Relaxed point defects in FeRuAlV (P4/nmm)

Each is one defect in a periodic cell, named by the atoms that it adds and removes. Nearby atoms may have rearranged, and its site needn't be the most stable one. Unless it was free, the lattice is the bulk crystal's, which may come from another functional.

One Al vacancy (Al15Fe16Ru16V16, net moment 3.9 μB), relaxed in r2SCAN:
63
Lattice="0 8.2367 -5.8186 8.2367 0 -5.8186 0 -8.2367 -5.8186" pbc="T T T"
Ru 6.212 2.059 -14.56
V 8.216 -6.178 -13.024
Al 6.168 -4.187 -12.99
V 4.121 -2.063 -13.027
Al 2.06 -0.001 -13.029
Al 6.179 -0.003 -13.034
V 4.124 2.059 -13.044
Al 6.179 4.121 -13.034
Fe 6.177 2.059 -11.653
Fe 6.177 -2.063 -11.645
Fe 0.005 0.012 -11.621
Fe 4.125 0.001 -11.642
Fe 2.044 2.059 -11.618
Fe 8.19 -6.178 -10.331
V 6.165 -4.133 -10.255
Al 4.117 -2.054 -10.244
V 2.059 0.001 -10.24
V 6.177 -0.004 -10.25
Al 4.119 2.059 -10.249
V 6.177 4.122 -10.25
Ru 6.177 2.059 -8.754
Ru 2.06 -6.178 -8.726
Ru 4.117 -4.126 -8.732
Ru 2.058 -2.062 -8.726
Ru 6.181 -2.065 -8.734
Ru 0 0.028 -8.742
Ru 4.123 -0.001 -8.727
Ru 8.229 -0.002 -8.727
Ru 2.064 2.059 -8.721
Ru 0 4.09 -8.742
Ru 4.123 4.119 -8.727
Ru 8.229 4.12 -8.727
Ru 6.181 6.183 -8.734
Al 2.06 -4.118 -7.211
V 0 -2.058 -7.215
V 4.121 -2.056 -7.208
Al 2.058 -0.002 -7.214
Al 6.168 0.068 -7.171
V 0.015 2.059 -7.208
V 4.149 2.059 -7.19
Al 2.058 4.12 -7.214
V 0 6.175 -7.215
Fe 0.005 -4.132 -5.802
Fe 4.125 -4.12 -5.824
Fe 2.057 -2.06 -5.82
Fe 6.177 -2.056 -5.827
Fe 0 -0.005 -5.823
Fe 4.095 -0.022 -5.819
Fe 2.067 2.059 -5.816
Fe 0 4.122 -5.823
Fe 4.095 4.139 -5.819
Fe 2.057 6.178 -5.82
Al 4.188 2.059 -4.475
V 2.059 -4.12 -4.421
Al 0.002 -2.06 -4.425
Al 4.117 -2.065 -4.426
V 2.061 0.001 -4.429
V 6.165 0.014 -4.437
Al 0.004 2.059 -4.432
V 2.061 4.116 -4.429
Al 0.002 6.178 -4.425
Ru 2.058 -2.058 -2.907
Ru 4.117 0.007 -2.913
